Relaxed structures: HfC on ZnTe(110)

The contact is strained to fit the semiconductor's face, in one or more orientations, and the learned potential PET-MAD chose the terminations. DFT then relaxed each cell, with the semiconductor's middle held.

A periodic cell with two interfaces (C55Hf66Te55Zn52), relaxed in r2SCAN:
228
Lattice="8.6474 0 0 0 12.2293 0 -2.6867 -5.76 44.1962" pbc="T T T"
Zn 0 0 1.081
Zn 4.324 0 1.081
Te 2.162 1.529 1.081
Te 6.486 1.529 1.081
Zn 0 6.115 1.081
Zn 4.324 6.115 1.081
Te 2.162 7.643 1.081
Te 6.486 7.643 1.081
Zn 2.162 3.057 3.243
Zn 6.486 3.057 3.243
Te 0 4.586 3.243
Te 4.324 4.586 3.243
Zn 2.162 9.172 3.243
Zn 6.486 9.172 3.243
Te 0 10.701 3.243
Te 4.324 10.701 3.243
Zn 0 0 5.405
Zn 4.324 0 5.405
Te 2.162 1.529 5.405
Te 6.486 1.529 5.405
Zn 0 6.115 5.405
Zn 4.324 6.115 5.405
Te 2.162 7.643 5.405
Te 6.486 7.643 5.405
Zn 6.447 9.31 7.396
Te 0.051 10.602 7.435
Zn 2.225 9.163 7.508
Te 4.276 10.735 7.513
Zn 6.535 3.009 7.646
Zn 2.1 3.103 7.599
Te 4.364 4.544 7.647
Te -0.033 4.687 7.72
Zn -0.013 -0.244 9.613
Zn 4.553 6.322 9.571
Zn 0.012 6.608 9.637
Zn 4.136 0.025 9.655
Te 6.463 1.198 9.674
Te 1.955 1.449 9.703
Te 2.366 7.759 9.711
Te 6.484 8.086 9.655
Te 0.25 10.638 12.107
Te 3.893 -1.009 12.227
Zn 6.72 0.75 12.349
Te -0.673 3.501 12.319
Te 4.95 5.996 12.324
Zn 6.184 9.019 12.293
Zn 1.439 1.494 12.374
Te 4.26 2.627 12.375
Te -0.056 6.891 12.434
Zn 2.735 8.204 12.362
Hf 7.257 -1.513 14.506
Hf 1.778 -0.429 14.485
Hf 4.912 0.703 14.525
Hf 5.689 4.014 14.495
Hf 6.509 7.339 14.517
Hf 4.151 9.55 14.532
Hf -0.569 1.798 14.594
Hf 2.537 2.93 14.596
Hf 0.224 5.095 14.604
Hf 3.304 6.25 14.597
Hf 0.988 8.478 14.555
C 5.409 -1.177 15.644
C -0.075 -0.09 15.649
C 2.302 9.973 15.639
C 3.06 1.062 15.651
C 6.217 2.168 15.678
C 0.688 3.244 15.745
C 3.873 4.397 15.694
C 7.014 5.497 15.655
C 1.484 6.656 15.715
C 4.629 7.687 15.652
C -0.868 8.863 15.653
Hf 0.463 -1.892 17.122
Hf 3.609 -0.796 17.127
Hf 6.747 0.327 17.14
Hf 4.404 2.562 17.138
Hf 7.53 3.655 17.146
Hf 5.181 5.873 17.136
Hf -0.328 7.002 17.138
Hf 2.814 8.107 17.146
Hf 5.979 9.219 17.127
Hf 1.26 1.431 17.15
Hf 2.038 4.771 17.165
C 7.261 -1.532 18.367
C 1.759 -0.427 18.371
C 4.907 0.688 18.37
C -0.6 1.797 18.39
C 2.549 2.915 18.393
C 5.688 4.027 18.39
C 0.189 5.144 18.392
C 3.339 6.258 18.392
C 6.47 7.366 18.376
C 0.974 8.479 18.382
C 4.118 9.592 18.37
Hf 2.291 -2.266 19.744
Hf 5.436 -1.158 19.748
Hf -0.067 -0.04 19.743
Hf 7.004 5.517 19.75
Hf 1.502 6.626 19.749
Hf 4.648 7.741 19.744
Hf -0.854 8.851 19.744
Hf 3.082 1.07 19.751
Hf 6.22 2.18 19.754
Hf 0.716 3.292 19.753
Hf 3.86 4.401 19.754
C 0.45 -1.893 21.05
C 3.595 -0.782 21.049
C 5.954 9.224 21.049
C 6.74 0.328 21.055
C 1.236 1.44 21.057
C 4.383 2.554 21.058
C -1.123 3.664 21.06
C 2.026 4.777 21.065
C 5.17 5.887 21.063
C -0.337 6.999 21.056
C 2.81 8.111 21.054
Hf 4.115 -2.632 22.363
Hf 7.263 -1.517 22.361
Hf 1.762 -0.409 22.361
Hf 4.904 0.702 22.375
Hf -0.601 1.812 22.365
Hf 2.543 2.923 22.377
Hf 5.685 4.037 22.371
Hf 0.188 5.148 22.371
Hf 3.332 6.262 22.367
Hf 6.476 7.375 22.365
Hf 0.975 8.487 22.36
C 2.284 -2.26 23.712
C 5.429 -1.148 23.727
C -0.08 -0.03 23.721
C 3.077 1.084 23.722
C 6.218 2.196 23.745
C 0.716 3.302 23.738
C 3.864 4.416 23.744
C 7.006 5.516 23.746
C 1.506 6.635 23.731
C 4.65 7.747 23.73
C -0.865 8.856 23.719
Hf 5.936 -2.994 24.948
Hf 0.447 -1.884 24.958
Hf 3.574 -0.774 24.981
Hf 6.736 0.334 24.987
Hf 1.22 1.43 24.972
Hf 4.366 2.561 24.982
Hf -1.129 3.667 24.969
Hf 2.024 4.798 24.996
Hf 5.151 5.886 24.993
Hf -0.331 7.009 24.967
Hf 2.792 8.109 24.967
C 4.103 -2.63 26.443
C 1.771 -0.403 26.383
C 6.476 7.363 26.436
C 0.984 8.501 26.378
C -1.387 -1.475 26.459
C 4.9 0.73 26.453
C -0.6 1.81 26.459
C 2.575 2.957 26.45
C 5.719 4.09 26.5
C 0.215 5.139 26.47
C 3.342 6.257 26.484
Hf -0.882 -3.398 27.478
Hf 2.206 -2.277 27.527
Hf 3.039 1.102 27.537
Hf 0.711 3.314 27.545
Hf 4.631 7.792 27.539
Hf 5.439 -1.158 27.555
Hf -0.034 -0.031 27.595
Hf 6.217 2.201 27.575
Hf 3.814 4.416 27.632
Hf -1.616 5.528 27.584
Hf 1.482 6.709 27.613
Te 5.946 -3.102 29.71
Te 6.562 0.357 29.744
Zn 2.842 8.302 29.735
Te 2.075 -0.507 29.805
Zn 4.057 2.578 29.782
Zn -0.916 3.303 29.838
Zn 0.089 7.855 29.793
Te 1.725 4.881 29.895
Te 5.594 5.144 30.062
Zn 1.691 0.533 32.26
Te -0.381 2.203 32.329
Te 3.561 7.923 32.319
Te 3.891 1.977 32.37
Zn 5.769 6.508 32.389
Te -0.525 7.707 32.38
Zn 6.152 0.658 32.456
Zn 1.607 6.222 32.534
Te 5.979 -1.218 34.317
Zn -0.498 -2.75 34.378
Zn 3.716 -2.651 34.385
Te 1.581 -1.117 34.357
Te 5.946 4.955 34.535
Zn 3.868 3.38 34.588
Zn -0.529 3.463 34.604
Te 1.693 4.831 34.687
Te -0.515 -4.199 36.615
Te 3.815 -4.158 36.597
Zn 1.612 0.327 36.598
Zn 5.963 0.253 36.562
Te -0.56 1.832 36.66
Te 3.814 1.795 36.672
Zn 1.667 6.544 36.679
Zn 5.96 6.514 36.652
Zn -0.525 -2.703 38.792
Zn 3.799 -2.703 38.792
Te 1.637 -1.174 38.792
Te 5.961 -1.174 38.792
Zn -0.525 3.412 38.792
Zn 3.799 3.412 38.792
Te 1.637 4.941 38.792
Te 5.961 4.941 38.792
Te -0.525 -4.231 40.953
Te 3.799 -4.231 40.953
Zn 1.637 0.355 40.953
Zn 5.961 0.355 40.953
Te -0.525 1.883 40.953
Te 3.799 1.883 40.953
Zn 1.637 6.469 40.953
Zn 5.961 6.469 40.953
Zn -0.525 -2.703 43.115
Zn 3.799 -2.703 43.115
Te 1.637 -1.174 43.115
Te 5.961 -1.174 43.115
Zn -0.525 3.412 43.115
Zn 3.799 3.412 43.115
Te 1.637 4.941 43.115
Te 5.961 4.941 43.115
